Relaxed structures from a DFT study of the aqueous equilibrium [Zn(H2O)6]²⁺ + H2PO2⁻ ⇌ [Zn(H2PO2)(H2O)5]⁺ + H2O; ligand, in any protonation state: hypophosphite

They can include metastable forms and fragments. Learned potentials proposed many of the starting structures.

A dissolved species (12 H, 7 O, 1 P and 1 Zn atoms, charge +1, singlet), relaxed in B3LYP-D4 in a continuum of water:
21
pbc="F F F"
Zn -0.063 -0.255 -0.307
O 1.301 0.585 0.954
P 1.059 1.602 2.069
O -0.36 1.702 2.588
H 1.942 1.293 3.122
H 1.49 2.865 1.616
O -0.52 1.642 -1.239
O -1.738 0.111 0.96
O -1.371 -1.314 -1.644
O 1.438 -0.532 -1.812
O 0.287 -2.176 0.602
H -1.372 0.708 1.671
H -0.335 1.677 -2.191
H -1.451 1.902 -1.15
H -2.041 -0.691 1.415
H -1.229 -1.11 -2.583
H -2.31 -1.127 -1.484
H 1.529 -1.444 -2.135
H 2.324 -0.283 -1.501
H 0.278 -2.928 -0.013
H 1.142 -2.228 1.061

A dissolved species (10 H, 6 O, 1 P and 1 Zn atoms, charge +1, singlet), relaxed in B3LYP-D4 in a continuum of water:
18
pbc="F F F"
Zn 0.402 0.196 -0.065
O -0.917 -0.872 -1.065
P -2.39 -1.191 -0.781
O -3.013 -0.476 0.396
H -2.496 -2.586 -0.618
H -3.109 -0.917 -1.961
O -0.99 0.979 1.318
O 0.819 2.129 -0.648
O 1.477 -0.659 1.483
O 1.931 -0.423 -1.413
H 1.702 2.309 -1.011
H -1.842 0.489 1.141
H 1.36 -0.268 2.365
H 2.845 -0.252 -1.132
H -0.775 0.832 2.253
H 1.902 -1.37 -1.629
H 2.436 -0.732 1.346
H 0.656 2.814 0.021

A dissolved species (12 H, 7 O, 1 P and 1 Zn atoms, charge +1, singlet), relaxed in B3LYP-D4 in a continuum of water:
21
pbc="F F F"
Zn -0.388 -0.071 -0.088
O 0.908 1.378 0.51
P 2.435 1.354 0.57
O 3.122 0.266 -0.227
H 2.82 1.272 1.923
H 2.894 2.62 0.157
O -1.986 0.878 0.981
O -0.762 1.021 -1.908
O 1.098 -1.227 -1.086
O -1.895 -1.427 -0.81
O -0.088 -1.274 1.686
H 1.15 -2.145 -0.774
H 0.218 -2.179 1.511
H -0.529 1.961 -1.833
H -1.745 1.758 1.312
H -2.3 -1.972 -0.116
H -0.878 -1.374 2.242
H -2.796 1.012 0.463
H -1.559 -2.06 -1.466
H -1.683 1.008 -2.215
H 1.962 -0.798 -0.831

A dissolved species (12 H, 7 O, 1 P and 1 Zn atoms, charge +1, singlet), relaxed in B3LYP-D4 in a continuum of water:
21
pbc="F F F"
Zn 0.395 0.065 0.251
O -1.42 1.02 0.283
P -2.618 0.614 -0.577
O -2.344 -0.5 -1.571
H -3.088 1.759 -1.247
H -3.677 0.25 0.277
O 0.376 0.109 -1.912
O 2.281 -0.949 0.276
O -0.506 -1.902 0.045
O 0.396 -0.073 2.374
O 1.466 1.915 0.311
H -0.091 0.644 2.813
H -0.541 -0.168 -2.139
H 1.79 2.206 -0.556
H 2.257 -1.829 -0.134
H -1.277 -1.736 -0.544
H 2.245 1.923 0.892
H 0.962 -0.547 -2.323
H -0.879 -2.25 0.871
H 2.997 -0.474 -0.175
H 1.275 -0.078 2.787

A dissolved species with 12 outer waters (36 H, 19 O, 1 P and 1 Zn atoms, charge +1, singlet), relaxed in B3LYP-D4 in a continuum of water:
57
pbc="F F F"
Zn 0.041 0.573 -0.543
O 1.011 1.449 1.137
P 0.408 2.498 2.08
O -1.078 2.353 2.365
H 1.133 2.447 3.283
H 0.659 3.774 1.548
O -0.645 2.488 -1.157
O -1.75 0.326 0.648
O -0.92 -0.34 -2.282
O 1.718 0.911 -1.833
O 0.636 -1.391 -0.01
H -1.7 1.011 1.355
H -0.787 2.546 -2.118
H -1.439 2.875 -0.705
H -1.724 -0.554 1.104
H -0.795 0.295 -3.024
H -1.891 -0.418 -2.124
H 2.193 0.083 -2.098
H 2.402 1.416 -1.324
H 0.872 -1.963 -0.772
H 1.364 -1.393 0.658
O 4.28 -0.801 0.123
H 3.633 -1.009 0.826
H 3.861 -1.101 -0.711
O 3.094 -1.373 -2.394
H 3.639 -1.405 -3.195
H 2.326 -1.968 -2.557
O 0.068 -1.687 3.703
H -0.555 -2.04 3.028
H 0.162 -2.388 4.366
O 0.669 -2.58 -2.483
H -0.024 -1.887 -2.592
H 0.251 -3.432 -2.675
O -3.617 -3.012 -0.053
H -3.439 -3.713 -0.698
H -3.649 -2.18 -0.579
O -3.458 -0.524 -1.295
H -4.221 -0.01 -1.601
H -3.075 -0.028 -0.535
O -1.488 -2.237 1.506
H -0.734 -2.175 0.879
H -2.234 -2.639 0.998
O 2.216 -0.843 2.117
H 1.864 0.052 1.906
H 1.564 -1.212 2.757
O 3.529 1.899 -0.039
H 3.92 0.997 0.036
H 2.74 1.853 0.541
O -0.023 1.712 -3.86
H 0.219 1.767 -4.796
H 0.812 1.559 -3.366
O -1.505 0.552 4.504
H -1.393 1.187 3.765
H -0.94 -0.212 4.26
O -2.588 3.566 0.389
H -2.157 3.193 1.194
H -3.455 3.134 0.346
